Relaxed structures from a DFT study of these cases:
- an O vacancy with added 2 F near the interface of amorphous HfO2 on amorphous In2O3
- an O vacancy near the interface of amorphous HfO2 on amorphous In2O3

They can include metastable forms and reference structures, such as a clean host or a free molecule. Learned potentials proposed many of the starting structures, and made any amorphous part.

A periodic cell (F2Hf40In52O157), relaxed in r2SCAN:
251
Lattice="11 0 0 0 11 0 0 0 26.2338" pbc="T T T"
Hf 7.725 8.134 0.205
Hf 5.55 5.506 0.291
O 9.53 7.168 0.279
O 5.839 9.487 0.252
O 10.956 4.562 0.358
In 1.781 5.67 0.548
O 3.859 6.466 0.51
O 1.041 0.837 0.567
In 9.826 0.228 0.664
O 7.714 0.877 0.752
O 2.688 3.678 0.985
O 2.772 9.681 1.121
In 5.699 0.364 1.385
In 0.717 2.909 1.398
In 4.309 8.309 1.379
O 3.75 1.284 1.59
O 6.455 7.203 1.594
O 8.656 9.375 1.636
O 9.866 1.996 1.92
In 10.723 8.33 1.874
In 7.89 2.882 2.025
O 1.487 7.213 2.047
O 5.542 4.634 2.073
In 2.092 0.159 2.459
O 6.069 2.037 2.632
In 4.172 3.087 2.683
O 0.913 4.705 2.844
O 0.193 10.156 3.042
O 8.143 4.715 3.143
O 5.579 10.188 3.208
O 1.3 1.952 3.283
In 7.475 9.27 3.298
In 6.279 6.055 3.444
O 4.281 7.472 3.374
In 10.098 5.377 3.581
In 2.348 6.448 3.738
O 9.95 7.472 3.676
In 10.238 1.501 3.976
O 8.198 2.023 4.082
O 3.46 4.542 4.135
O 7.072 7.667 4.445
O 2.653 10.579 4.505
In 6.288 0.977 4.591
O 4.312 2.033 4.636
In 1.547 3.612 4.612
In 4.214 9.059 4.832
O 10.361 3.496 4.863
O 7.869 10.476 4.931
In 0.758 9.604 5.029
O 2.228 8.062 5.206
In 8.071 3.758 5.29
O 6.262 5.104 5.39
O 1.212 5.633 5.43
In 8.854 7.599 5.568
O 10.693 0.487 5.708
O 9.122 5.572 5.653
In 4.704 3.734 5.841
O 5.062 10.705 6.13
In 3.186 0.889 6.153
O 6.635 2.471 6.206
O 1.801 2.502 6.329
O 10.29 8.904 6.42
O 4.562 7.946 6.642
In 8.973 10.597 6.671
In 10.688 4.849 6.812
In 2.552 6.704 6.897
In 5.938 6.38 7.213
O 7.542 7.91 7.162
O 4.095 5.227 7.25
O 4.167 2.397 7.496
In 0.353 1.651 7.586
O 9.769 3.118 7.653
O 1.874 10.934 7.658
In 6.016 1.493 7.943
In 5.684 9.419 7.852
O 1.408 4.895 7.955
O 7.385 10.82 8.054
O 1.431 7.701 8.294
O 10.106 0.15 8.417
O 9.806 5.971 8.509
O 7.182 5.196 8.592
In 0.406 9.431 8.58
In 2.99 3.767 8.673
O 4.716 0.021 9.026
In 8.195 7.249 9.071
O 5.92 7.764 9.109
O 1.549 2.198 9.401
In 9.09 3.973 9.452
In 0.704 6.15 9.532
O 9.606 8.829 9.63
In 2.716 0.404 9.663
O 6.736 2.248 9.719
F 2.842 5.802 9.765
In 8.614 10.943 9.997
In 6.173 4.312 10.188
O 4.254 3.704 10.306
O 1.445 9.941 10.421
O 10.764 4.567 10.575
O 9.469 1.937 10.655
O 6.693 10.096 10.892
In 5.553 0.904 10.954
In 0.463 2.698 11.209
O 7.919 7.395 11.184
In 5.717 8.063 11.175
O 7.983 4.336 11.325
O 0.619 7.094 11.41
O 3.577 1.056 11.502
O 3.703 7.494 11.527
O 5.783 5.873 11.6
In 3.733 5.353 11.728
In 9.784 8.253 11.729
In 2.058 8.623 11.926
O 2 4.175 11.988
O 9.127 10.297 11.989
O 6.812 1.271 12.54
In 8.402 2.62 12.458
In 7.634 5.956 12.739
In 0.244 5.408 12.762
O 0.977 1.447 12.899
O 10.309 3.589 13.043
In 3.037 2.443 13.057
O 4.568 3.837 13.237
O 5.922 8.7 13.216
In 7.269 10.307 13.161
O 9.534 6.767 13.328
O 0.257 8.983 13.26
In 10.447 10.889 13.471
O 3.199 9.198 13.589
F 3.839 6.242 14.045
O 9.269 1.5 14.078
O 7.341 3.498 14.262
O 1.666 3.813 14.494
O 6.563 6.061 14.55
O 0.814 6.367 14.627
O 8.863 9.356 14.607
O 3.685 1.139 14.662
Hf 0.173 2.574 14.69
Hf 4.607 8.22 14.727
In 2.296 10.532 14.841
Hf 5.545 4.218 14.895
Hf 10.514 7.963 15.062
O 6.924 0.317 15.156
O 0.496 0.471 15.271
Hf 2.396 5.46 15.566
Hf 8.015 2.14 15.673
O 1.267 8.793 15.679
O 9.736 3.536 15.759
O 6.313 8.472 15.831
O 3.698 3.933 16.019
O 3.952 9.766 16.062
Hf 4.984 0.64 16.194
O 9.213 6.461 16.206
O 5.971 2.571 16.302
O 3.434 7.162 16.268
Hf 7.188 6.813 16.468
Hf 8.107 9.992 16.46
O 9.168 0.744 16.647
O 0.944 2.387 16.715
O 5.803 5.319 16.759
O 10.055 9.226 16.87
Hf 9.428 4.702 17.323
O 1.718 5.043 17.365
Hf 2.316 8.482 17.352
Hf 0.129 0.717 17.461
O 6.303 10.712 17.499
O 3.691 1.152 17.64
O 8.09 3.183 17.556
Hf 2.64 3.085 17.661
O 7.854 8.318 17.792
O 1.576 10.365 17.864
Hf 6.315 3.955 18.077
O 0.723 7.452 18.125
O 7.712 5.596 18.292
O 4.469 3.387 18.593
O 10.641 4.44 18.824
Hf 9.962 8.585 18.815
O 8.543 10.317 18.839
O 1.531 1.602 19.031
O 10.096 1.553 19.064
Hf 6.613 9.649 19.125
O 3.215 8.996 19.182
Hf 2.964 0.107 19.381
Hf 1.244 5.803 19.382
O 5.866 7.812 19.388
O 2.171 3.86 19.618
O 3.192 6.226 19.572
O 9.111 7.165 19.921
O 4.997 10.684 19.923
Hf 0.275 2.895 20.145
O 6.176 4.452 20.128
Hf 7.185 6.391 20.233
O 10.575 9.879 20.233
Hf 8.968 0.573 20.435
Hf 4.127 3.634 20.546
Hf 4.057 7.638 20.513
O 7.236 1.778 20.596
O 0.556 7.386 20.648
O 3.708 1.669 20.802
O 7.218 10.223 21.061
O 0.337 4.881 21.197
O 1.99 10.701 21.229
O 8.47 5.109 21.31
O 9.611 2.461 21.365
Hf 5.654 0.748 21.54
O 5.508 6.627 21.529
Hf 0.889 9.064 21.73
Hf 7.49 3.463 21.843
Hf 9.946 6.499 21.843
O 1.126 2.431 21.998
O 3.228 4.7 21.987
O 7.826 7.578 21.989
O 2.824 8.021 22.06
O 5.409 2.824 22.167
O 9.362 0.086 22.374
O 10.045 8.496 22.633
O 4.292 10.901 22.738
Hf 2.505 1.031 22.822
Hf 8.073 9.531 22.881
Hf 1.354 4.412 23.026
O 6.497 4.756 23.212
O 0.671 6.428 23.219
Hf 10.26 1.745 23.299
Hf 6.528 6.779 23.384
O 6.819 0.298 23.522
O 8.248 2.768 23.539
Hf 4.476 4.372 23.619
O 6.183 8.808 23.644
O 0.844 0.561 23.832
O 3.014 2.802 23.811
O 1.187 9.009 23.819
O 9.221 6.261 23.89
O 10.785 3.617 23.994
O 4.609 6.401 24.015
Hf 2.656 7.287 24.026
O 2.524 5.206 24.513
Hf 5.051 10.283 24.544
Hf 10.491 7.85 24.685
O 8.599 8.988 24.789
O 3.158 0.412 24.869
O 3.546 8.895 24.934
O 9.377 1.086 25.034
Hf 7.447 1.736 25.105
In 9.382 4.688 25.266
O 6.935 6.528 25.416
O 4.981 3.865 25.517
O 5.489 1.124 25.572
O 1.287 7.354 25.604
Hf 1.784 10.085 25.55
In 3.533 2.237 25.874
O 7.835 3.576 26.183
O 10.882 9.492 26.226

A periodic cell (F2Hf40In52O157), relaxed in r2SCAN:
251
Lattice="11 0 0 0 11 0 0 0 26.2338" pbc="T T T"
O 10.877 9.49 0.014
Hf 7.713 8.139 0.22
Hf 5.58 5.481 0.337
O 9.521 7.148 0.268
O 5.832 9.466 0.261
O 10.994 4.57 0.403
O 3.891 6.45 0.531
In 9.835 0.235 0.63
O 1.063 0.829 0.569
In 1.807 5.697 0.57
O 7.73 0.869 0.743
O 2.72 3.677 0.992
O 2.791 9.671 1.117
In 5.728 0.339 1.396
In 0.761 2.911 1.422
In 4.317 8.288 1.427
O 3.778 1.267 1.596
O 6.497 7.179 1.643
O 8.659 9.333 1.676
O 9.902 1.982 1.893
In 10.718 8.317 1.903
In 7.925 2.862 2.046
O 5.577 4.6 2.111
O 1.51 7.24 2.077
In 2.121 0.143 2.456
O 6.096 2.012 2.642
In 4.184 3.061 2.703
O 1.012 4.741 2.891
O 8.26 4.726 3.005
O 0.196 10.176 3.064
O 5.621 10.156 3.228
O 1.369 1.943 3.29
In 7.486 9.17 3.348
O 4.251 7.491 3.4
In 6.505 5.923 3.457
In 10.153 5.324 3.619
In 2.355 6.425 3.787
O 10.04 7.448 3.752
In 10.282 1.413 3.918
O 8.24 1.986 4.09
O 3.495 4.498 4.176
O 7.17 7.557 4.505
O 2.67 10.543 4.505
In 6.329 0.935 4.574
O 4.337 1.979 4.652
In 1.57 3.591 4.664
O 10.427 3.403 4.757
In 4.224 9.029 4.863
O 7.887 10.427 4.946
In 0.781 9.565 5.034
O 2.234 8.026 5.281
O 6.412 4.984 5.413
In 8.29 3.554 5.52
O 1.253 5.572 5.555
O 10.707 0.448 5.693
O 9.219 5.464 5.663
In 8.965 7.495 5.666
In 4.792 3.694 5.819
In 3.191 0.846 6.145
O 6.677 2.361 6.229
O 5.084 10.664 6.177
O 1.825 2.535 6.44
O 10.365 8.877 6.473
O 4.61 7.894 6.65
In 8.984 10.525 6.673
In 10.742 4.902 7.012
In 2.605 6.705 6.99
In 6.013 6.316 7.149
O 4.166 5.178 7.223
O 7.577 7.878 7.181
O 9.604 3.062 7.396
In 0.321 1.561 7.532
O 4.202 2.312 7.47
O 1.88 10.873 7.625
In 5.991 1.345 7.894
In 5.715 9.306 7.89
O 1.555 4.997 8.119
O 7.393 10.744 8.087
O 10.064 6.451 8.265
O 10.115 0.085 8.4
In 2.947 3.581 8.533
O 7.277 5.125 8.591
O 1.677 7.664 8.569
In 0.392 9.266 8.591
O 4.695 10.931 9.04
In 8.267 7.151 9.082
O 5.966 7.614 9.115
In 8.662 3.44 9.311
O 1.491 2.139 9.355
In 2.651 0.334 9.64
O 6.623 2.37 9.614
In 0.658 6.033 9.692
O 9.565 8.838 9.683
O 10.415 4.314 9.899
In 8.621 10.78 9.996
O 4.066 4.192 10.138
In 6.054 4.493 10.204
O 1.359 9.949 10.463
O 9.318 1.784 10.627
In 5.57 0.79 10.884
O 6.683 9.983 10.853
In 0.336 2.886 11.076
O 7.935 7.285 11.191
O 3.613 7.476 11.165
In 5.703 7.998 11.173
O 3.605 1.215 11.344
O 7.837 4.257 11.317
O 1.629 4.662 11.44
O 0.464 7.125 11.424
In 3.595 5.446 11.811
O 5.72 5.897 11.781
In 9.718 8.259 11.799
In 2.019 8.555 11.901
O 9.062 10.276 12.051
In 8.295 2.566 12.419
O 6.739 1.169 12.501
O 0.955 1.595 12.749
In 7.71 5.859 12.755
O 10.237 3.712 12.87
In 3.032 2.327 13.047
In 0.299 5.537 12.998
O 4.363 3.89 13.19
O 5.86 8.665 13.21
In 7.23 10.249 13.22
O 0.235 9.02 13.288
In 10.508 10.969 13.339
F 2.354 6.472 13.408
O 9.548 6.814 13.41
O 3.193 9.247 13.497
O 9.286 1.56 14.01
O 7.174 3.38 14.145
O 1.611 3.935 14.202
F 4.457 6.163 14.406
O 3.658 1.107 14.626
Hf 0.118 2.673 14.584
O 6.937 5.888 14.675
O 8.747 9.328 14.664
Hf 4.541 8.302 14.766
In 2.248 10.508 14.813
Hf 5.486 4.282 14.858
O 0.512 6.248 15.084
O 6.9 0.372 15.156
O 0.499 0.577 15.155
Hf 10.434 8.007 15.154
Hf 2.383 5.537 15.506
Hf 7.972 2.203 15.626
O 9.664 3.642 15.629
O 1.213 8.856 15.673
O 6.221 8.464 15.837
O 3.59 3.921 15.931
O 3.898 9.83 16.06
Hf 4.948 0.699 16.202
O 3.296 7.256 16.203
O 5.92 2.635 16.287
O 9.179 6.595 16.344
Hf 7.137 6.839 16.495
Hf 8.08 10.073 16.477
O 9.154 0.829 16.598
O 0.898 2.503 16.601
O 5.702 5.353 16.747
O 10.039 9.351 16.889
Hf 9.419 4.774 17.255
Hf 0.106 0.813 17.396
O 1.786 5.114 17.37
Hf 2.224 8.536 17.374
O 8.064 3.26 17.474
O 6.247 10.748 17.485
O 3.672 1.208 17.636
Hf 2.589 3.172 17.642
O 7.822 8.4 17.793
O 1.531 10.442 17.833
Hf 6.276 4.004 18.051
O 0.652 7.516 18.141
O 7.659 5.627 18.283
O 4.415 3.469 18.565
O 10.628 4.482 18.766
Hf 9.889 8.641 18.809
O 8.488 10.404 18.818
O 1.501 1.695 18.947
O 10.083 1.582 19.038
Hf 6.574 9.693 19.122
O 3.169 9.064 19.162
Hf 2.929 0.171 19.363
Hf 1.209 5.853 19.379
O 5.836 7.851 19.361
O 2.135 3.919 19.632
O 3.146 6.308 19.567
O 9.062 7.209 19.92
O 4.956 10.714 19.926
Hf 0.241 2.949 20.127
O 6.136 4.479 20.119
Hf 7.147 6.42 20.234
O 10.508 9.91 20.242
Hf 8.948 0.611 20.427
Hf 4.093 3.671 20.533
Hf 4.029 7.709 20.502
O 7.204 1.805 20.587
O 0.521 7.423 20.663
O 3.673 1.708 20.779
O 7.193 10.244 21.059
O 0.288 4.917 21.182
O 1.937 10.756 21.199
O 9.586 2.495 21.342
O 8.437 5.138 21.297
Hf 5.631 0.775 21.545
O 5.476 6.686 21.511
Hf 0.85 9.108 21.73
Hf 7.451 3.494 21.834
Hf 9.908 6.533 21.844
O 1.098 2.475 21.983
O 3.2 4.727 21.984
O 7.803 7.594 22.006
O 2.791 8.081 22.044
O 5.375 2.847 22.161
O 9.33 0.123 22.373
O 10.017 8.528 22.642
O 4.259 10.929 22.734
Hf 2.473 1.065 22.817
Hf 8.052 9.56 22.887
Hf 1.323 4.445 23.022
O 6.459 4.791 23.191
O 0.659 6.457 23.211
Hf 10.234 1.787 23.285
Hf 6.481 6.81 23.386
O 6.788 0.322 23.514
O 8.209 2.773 23.515
Hf 4.442 4.397 23.622
O 6.162 8.839 23.64
O 0.814 0.597 23.81
O 2.996 2.82 23.815
O 1.16 9.038 23.822
O 9.223 6.279 23.9
O 10.756 3.655 24.002
O 4.561 6.437 23.971
Hf 2.626 7.311 24.004
O 2.503 5.225 24.511
Hf 5.03 10.303 24.541
Hf 10.477 7.871 24.688
O 8.583 9.011 24.803
O 3.138 0.428 24.869
O 3.53 8.911 24.913
O 9.365 1.117 25.02
Hf 7.438 1.767 25.106
In 9.403 4.749 25.333
O 6.894 6.553 25.42
O 4.987 3.881 25.511
O 5.489 1.125 25.586
O 1.285 7.373 25.608
Hf 1.788 10.082 25.566
In 3.546 2.238 25.879
O 7.841 3.592 26.185

A periodic cell (F2Hf40In52O157), relaxed in r2SCAN:
251
Lattice="11 0 0 0 11 0 0 0 26.2338" pbc="T T T"
O 10.917 9.492 0.06
Hf 7.742 8.202 0.215
O 5.917 9.494 0.228
Hf 5.636 5.429 0.305
O 9.548 7.131 0.254
O 0.044 4.593 0.397
In 9.88 0.259 0.592
O 1.142 0.784 0.578
In 1.865 5.715 0.581
O 3.976 6.444 0.606
O 7.771 0.907 0.739
O 2.751 3.664 1.002
O 2.921 9.603 1.234
In 5.762 0.34 1.374
In 0.794 2.929 1.441
In 4.507 8.271 1.509
O 3.8 1.244 1.593
O 6.595 7.285 1.746
O 8.735 9.366 1.664
O 9.959 1.986 1.871
In 7.962 2.862 2.025
In 10.736 8.323 1.95
O 5.639 4.607 2.106
O 1.491 7.196 2.146
In 2.192 0.124 2.506
O 6.126 2.007 2.626
In 4.221 3.062 2.665
O 1.019 4.686 2.904
O 0.281 10.136 3.124
O 5.682 10.07 3.149
O 8.249 4.656 3.167
O 1.393 1.907 3.308
In 7.557 9.062 3.321
In 6.448 5.962 3.493
O 4.358 7.399 3.47
In 10.191 5.32 3.638
O 9.92 7.419 3.72
In 2.421 6.395 3.804
In 10.324 1.357 3.897
O 8.297 1.904 4.018
O 3.518 4.491 4.155
In 6.388 0.872 4.503
O 2.776 10.468 4.497
O 4.33 1.978 4.582
O 7.132 7.563 4.618
In 1.609 3.55 4.667
O 10.453 3.366 4.784
In 4.36 8.983 4.909
O 8.001 10.368 4.864
In 0.905 9.546 5.103
O 2.325 7.973 5.319
In 8.278 3.57 5.351
O 6.405 4.988 5.408
O 1.268 5.536 5.545
O 10.784 0.403 5.678
O 9.241 5.434 5.699
In 8.961 7.458 5.703
In 4.824 3.654 5.772
In 3.278 0.808 6.088
O 6.717 2.372 6.108
O 5.217 10.716 6.051
O 1.875 2.49 6.457
O 10.429 8.789 6.468
In 9.08 10.484 6.599
O 4.716 7.925 6.705
In 10.769 4.772 6.978
In 2.642 6.629 6.991
In 6.024 6.258 7.133
O 4.178 5.121 7.205
O 7.633 7.784 7.318
O 4.287 2.264 7.4
O 9.707 2.921 7.416
In 0.378 1.444 7.526
O 1.938 10.767 7.492
In 6.06 1.229 7.704
O 7.515 10.724 7.949
O 1.575 4.883 8.096
In 5.924 9.181 8.055
O 10.161 6.367 8.255
In 2.944 3.436 8.441
O 10.221 10.904 8.399
O 7.352 4.966 8.541
O 1.784 7.547 8.633
In 0.355 9.037 8.601
O 4.715 10.827 8.822
In 8.35 6.903 9.12
O 5.819 7.297 9.084
In 8.721 3.276 9.278
O 1.556 1.967 9.353
In 2.69 0.102 9.495
O 6.68 2.187 9.493
In 0.713 5.905 9.684
O 9.564 8.671 9.744
O 10.438 4.203 9.943
In 8.701 10.633 9.951
O 4.057 3.906 10.107
In 6.052 4.273 10.058
O 6.717 9.713 10.278
O 1.405 9.769 10.411
O 9.365 1.613 10.601
In 5.696 0.522 10.657
In 0.393 2.717 11.046
In 5.783 7.753 11.064
O 3.732 0.747 11.22
O 7.913 7.031 11.215
O 7.799 4.056 11.253
O 1.635 4.644 11.386
O 0.378 7.056 11.385
O 5.684 5.656 11.624
In 3.617 5.15 11.791
O 3.641 7.301 11.889
In 9.588 8.144 11.865
In 1.873 8.486 11.996
O 8.845 10.152 12.121
In 8.269 2.387 12.345
O 6.657 1.023 12.4
O 10.193 3.526 12.749
O 1.181 1.713 12.797
In 3.281 1.867 12.849
In 0.149 5.398 12.794
In 7.573 5.56 12.824
O 5.793 8.759 12.851
O 4.348 3.576 13.117
O 0.073 8.939 13.303
O 9.482 6.595 13.447
In 7.082 10.229 13.431
O 3.074 9.207 13.582
In 10.16 10.722 13.71
O 9.228 1.546 14.026
F 1.338 6.846 13.99
O 7.186 3.617 14.128
F 3.663 5.793 14.069
Hf 4.459 7.824 14.131
O 1.25 4.284 14.27
O 6.127 6.139 14.34
Hf 0.134 2.658 14.503
O 3.772 0.928 14.611
O 8.729 9.384 14.758
Hf 5.22 4.215 14.856
In 2.225 10.464 14.93
O 6.915 0.407 15.203
O 0.483 0.573 15.176
Hf 10.343 7.842 15.254
O 5.772 8.537 15.399
O 9.647 3.652 15.544
Hf 7.946 2.326 15.623
Hf 2.085 5.588 15.643
O 1.06 8.846 15.77
O 3.394 3.948 15.875
O 8.621 6.619 15.959
O 3.269 7.278 15.998
O 0.039 6.075 16.059
O 5.856 2.677 16.206
Hf 4.921 0.671 16.298
Hf 6.736 7.02 16.342
O 0.939 2.606 16.535
O 3.611 10.046 16.531
O 9.195 0.899 16.624
Hf 8.129 10.158 16.623
O 5.589 5.356 16.65
Hf 9.467 5.032 17.022
O 9.806 8.935 17.021
Hf 2.373 8.593 17.303
Hf 0.111 1.001 17.443
O 8.062 3.427 17.376
O 7.184 8.571 17.549
O 6.365 0.036 17.576
O 1.994 5.231 17.587
O 3.629 1.379 17.659
Hf 2.596 3.227 17.704
Hf 6.313 4.145 18.039
O 1.224 10.392 18.037
O 7.543 5.835 18.214
O 0.844 7.58 18.264
O 4.416 3.656 18.543
O 10.602 4.652 18.688
O 1.434 1.784 18.933
O 8.559 10.298 18.854
O 10.004 1.715 19.029
Hf 10.295 8.777 19.041
Hf 6.538 9.788 19.142
O 3.165 9.026 19.194
Hf 2.85 0.193 19.287
Hf 1.238 5.939 19.426
O 5.804 7.999 19.564
O 2.076 3.961 19.698
O 3.244 6.199 19.811
O 9.083 7.424 19.834
O 4.874 10.856 19.771
Hf 0.15 3.114 20.096
O 6.172 4.619 20.078
Hf 7.177 6.539 20.182
Hf 8.895 0.686 20.428
O 7.169 1.961 20.532
Hf 4.047 3.978 20.498
O 10.547 10.202 20.465
Hf 4.022 7.752 20.621
O 3.629 1.888 20.687
O 0.482 7.715 20.717
O 7.097 10.421 21.06
O 0.245 5.098 21.181
O 2.133 10.801 21.157
Hf 5.474 1.029 21.283
O 9.543 2.62 21.328
O 8.432 5.286 21.298
O 5.494 6.655 21.566
Hf 7.438 3.624 21.824
Hf 9.885 6.724 21.865
Hf 0.878 9.375 21.933
O 1.067 2.644 21.972
O 7.828 7.711 21.978
O 5.309 3.057 22.056
O 3.123 4.827 22.078
O 2.8 8.191 22.148
O 9.148 0.291 22.385
O 4.425 0.202 22.74
Hf 2.481 1.19 22.731
O 10.021 8.686 22.738
Hf 8.018 9.662 22.929
Hf 1.262 4.556 23.05
Hf 10.208 1.875 23.223
O 0.714 0.471 23.292
O 6.493 4.814 23.283
O 0.611 6.556 23.277
Hf 6.546 6.837 23.382
O 8.121 2.746 23.466
Hf 4.434 4.443 23.633
O 6.119 8.855 23.577
O 6.953 0.203 23.88
O 2.972 2.859 23.852
O 9.159 6.377 23.883
O 10.678 3.745 23.99
O 4.599 6.452 24.023
O 1.21 9.07 23.953
Hf 2.676 7.351 24.065
Hf 5.064 10.351 24.516
O 2.472 5.279 24.565
Hf 10.502 7.931 24.727
O 3.018 0.392 24.782
O 8.608 9.057 24.834
O 9.466 1.268 25.041
O 3.623 8.91 24.977
Hf 7.459 1.779 25.115
In 9.407 4.873 25.39
O 4.958 3.882 25.512
O 6.893 6.623 25.461
O 5.439 1.179 25.602
O 1.362 7.452 25.69
Hf 1.902 9.973 25.738
In 3.507 2.192 25.866
O 7.818 3.717 26.225

A periodic cell (F2Hf40In52O157), relaxed in HSE06:
251
Lattice="11 0 0 0 11 0 0 0 26.2338" pbc="T T T"
O 10.902 9.525 0.063
Hf 7.724 8.206 0.243
Hf 5.484 5.604 0.272
O 9.52 7.217 0.319
O 5.842 9.535 0.254
O 10.986 4.562 0.376
In 9.84 0.265 0.601
O 1.086 0.856 0.575
O 3.811 6.56 0.588
O 7.747 0.898 0.713
In 1.753 5.711 0.669
O 2.711 3.703 0.996
O 2.806 9.691 1.172
In 5.747 0.411 1.368
In 0.757 2.916 1.417
In 4.379 8.373 1.473
O 3.79 1.313 1.588
O 6.455 7.282 1.648
O 8.685 9.394 1.692
O 9.928 1.968 1.894
In 7.969 2.881 1.982
In 10.719 8.372 1.957
O 5.556 4.724 2.056
O 1.449 7.22 2.178
In 2.15 0.177 2.484
O 6.113 2.11 2.585
In 4.205 3.161 2.633
O 0.953 4.684 2.847
O 8.236 4.699 3.123
O 0.278 10.145 3.131
O 5.701 10.227 3.173
O 1.345 1.94 3.308
In 6.474 6.034 3.413
O 4.291 7.602 3.446
In 7.543 9.236 3.368
In 10.184 5.364 3.631
O 9.976 7.438 3.738
In 2.429 6.51 3.826
In 10.291 1.441 3.943
O 8.267 1.991 4
O 3.458 4.614 4.122
In 6.352 1.005 4.482
O 4.282 2.14 4.543
O 7.201 7.621 4.511
O 2.749 10.539 4.492
In 1.59 3.611 4.62
O 10.425 3.432 4.816
In 4.344 9.114 4.933
O 7.989 10.494 4.907
In 0.896 9.596 5.101
In 8.178 3.691 5.248
O 6.347 5.111 5.346
O 2.329 8.028 5.38
O 1.2 5.584 5.506
O 10.77 0.439 5.682
O 9.195 5.468 5.686
In 8.976 7.493 5.673
In 4.775 3.784 5.753
In 3.253 0.928 6.045
O 5.183 10.92 5.992
O 6.678 2.503 6.082
O 1.839 2.546 6.412
O 10.427 8.827 6.458
In 9.088 10.513 6.623
O 4.86 8.135 6.685
In 10.72 4.739 6.935
In 2.502 6.609 6.978
O 4.15 5.284 7.139
In 5.997 6.381 7.096
O 7.672 7.802 7.296
O 4.274 2.388 7.37
In 0.398 1.456 7.537
O 9.771 2.908 7.5
O 1.974 10.86 7.488
In 6.039 1.304 7.652
O 7.515 10.801 7.941
O 1.534 4.872 8.072
In 5.986 9.252 8.117
O 10.139 6.307 8.248
O 10.242 10.901 8.413
In 2.914 3.457 8.463
O 7.355 4.989 8.542
O 1.724 7.538 8.624
In 0.355 9.061 8.633
O 4.745 10.903 8.801
In 8.35 6.899 9.096
O 5.859 7.35 9.082
In 8.733 3.289 9.304
O 1.569 1.987 9.366
In 2.725 0.131 9.488
O 6.675 2.228 9.458
In 0.673 5.884 9.676
O 9.573 8.67 9.748
O 10.417 4.215 10.034
In 6.07 4.301 10.039
In 8.721 10.635 9.972
O 4.072 3.997 10.052
O 6.729 9.757 10.27
O 1.481 9.759 10.392
In 5.731 0.584 10.626
O 9.358 1.607 10.609
In 0.41 2.718 11.061
In 5.799 7.744 11.069
O 3.773 0.804 11.192
O 7.927 7.026 11.198
O 7.782 4.036 11.278
O 1.652 4.642 11.38
O 0.389 7.039 11.38
O 5.694 5.662 11.61
In 3.631 5.14 11.786
O 3.645 7.28 11.893
In 9.6 8.114 11.865
In 1.882 8.463 11.984
O 8.855 10.113 12.132
O 6.694 1.001 12.381
In 8.29 2.378 12.364
O 1.229 1.727 12.78
O 10.211 3.495 12.767
In 0.164 5.368 12.789
In 7.579 5.554 12.804
In 3.313 1.846 12.863
O 5.803 8.736 12.855
O 4.362 3.565 13.1
O 0.078 8.91 13.293
O 9.491 6.554 13.433
In 7.088 10.213 13.411
O 3.078 9.185 13.566
In 10.144 10.664 13.746
O 9.248 1.504 14.024
F 1.346 6.808 13.99
O 7.206 3.549 14.141
F 3.693 5.771 14.083
Hf 4.453 7.799 14.135
O 1.258 4.259 14.272
O 6.17 6.075 14.338
Hf 0.167 2.613 14.489
O 3.775 0.906 14.62
O 8.732 9.335 14.761
Hf 5.254 4.165 14.852
In 2.24 10.423 14.924
O 0.506 0.531 15.142
O 6.926 0.35 15.207
Hf 10.354 7.796 15.259
O 5.776 8.454 15.404
Hf 7.968 2.276 15.63
O 9.682 3.582 15.559
Hf 2.107 5.547 15.644
O 1.057 8.822 15.773
O 3.421 3.902 15.873
O 8.642 6.553 15.991
O 3.248 7.253 16.004
O 0.06 6.033 16.054
O 5.879 2.626 16.215
Hf 4.925 0.626 16.312
Hf 6.748 6.962 16.355
O 0.986 2.537 16.526
O 3.632 9.993 16.485
O 9.221 0.845 16.621
O 5.6 5.296 16.637
Hf 8.133 10.113 16.628
Hf 9.515 4.965 17.005
O 9.804 8.879 17.014
Hf 2.364 8.589 17.318
Hf 0.148 0.952 17.444
O 8.07 3.412 17.37
O 7.184 8.533 17.543
O 1.997 5.153 17.577
O 6.361 10.988 17.589
O 3.663 1.297 17.713
Hf 2.626 3.174 17.701
Hf 6.319 4.107 18.046
O 1.274 10.374 18.028
O 7.471 5.814 18.253
O 0.849 7.54 18.261
O 4.444 3.583 18.564
O 10.623 4.578 18.681
O 8.568 10.252 18.839
O 1.471 1.748 18.94
O 10.048 1.641 19.036
Hf 10.257 8.688 19.028
Hf 6.548 9.742 19.149
O 3.173 9.055 19.213
Hf 2.901 0.171 19.386
Hf 1.267 5.878 19.408
O 5.812 7.952 19.568
O 2.131 3.908 19.707
O 3.211 6.266 19.756
O 9.044 7.367 19.857
O 4.935 10.774 19.924
Hf 0.187 3.053 20.099
O 6.18 4.522 20.132
Hf 7.152 6.484 20.222
Hf 8.948 0.621 20.435
O 10.546 10.085 20.446
Hf 4.098 3.759 20.534
O 7.21 1.857 20.596
Hf 4.022 7.743 20.622
O 0.454 7.611 20.69
O 3.677 1.769 20.779
O 7.196 10.312 21.057
O 0.274 5.02 21.166
O 2.014 10.779 21.221
O 9.582 2.544 21.328
O 8.448 5.231 21.304
Hf 5.62 0.85 21.521
O 5.479 6.672 21.602
Hf 7.458 3.561 21.822
Hf 9.892 6.645 21.876
Hf 0.88 9.218 21.893
O 1.084 2.553 21.971
O 3.207 4.759 22.026
O 7.836 7.658 22.028
O 5.38 2.914 22.15
O 2.775 8.121 22.159
O 9.249 0.216 22.4
O 4.28 0.006 22.744
O 10.02 8.611 22.734
Hf 2.495 1.147 22.793
Hf 8.037 9.621 22.918
Hf 1.32 4.515 23.007
Hf 10.248 1.835 23.247
O 6.489 4.812 23.238
O 0.643 6.516 23.219
Hf 6.526 6.832 23.41
O 6.791 0.345 23.543
O 8.219 2.806 23.497
Hf 4.454 4.431 23.635
O 6.158 8.868 23.64
O 0.807 0.568 23.659
O 3.016 2.855 23.838
O 9.212 6.327 23.93
O 1.17 9.04 23.95
O 10.761 3.697 23.976
O 4.619 6.44 24.129
Hf 2.633 7.327 24.113
O 2.505 5.255 24.497
Hf 5.033 10.345 24.54
Hf 10.472 7.907 24.756
O 8.576 9.072 24.841
O 3.119 0.468 24.866
O 9.408 1.17 25.009
O 3.543 8.954 24.968
Hf 7.465 1.785 25.076
In 9.42 4.742 25.292
O 4.971 3.928 25.537
O 6.916 6.61 25.459
O 5.492 1.178 25.572
Hf 1.827 10.123 25.639
O 1.257 7.335 25.669
In 3.557 2.272 25.878
O 7.903 3.591 26.17
